Relaxed crystal structures

HfAu2 (I4/mmm), relaxed in PBEsol:
{"group": "I4/mmm", "cell": {"a": 3.526, "c": 8.668}, "sites": [["Hf", "2a", 0, 0, 0], ["Au", "4e", 0, 0, 0.3322]]}
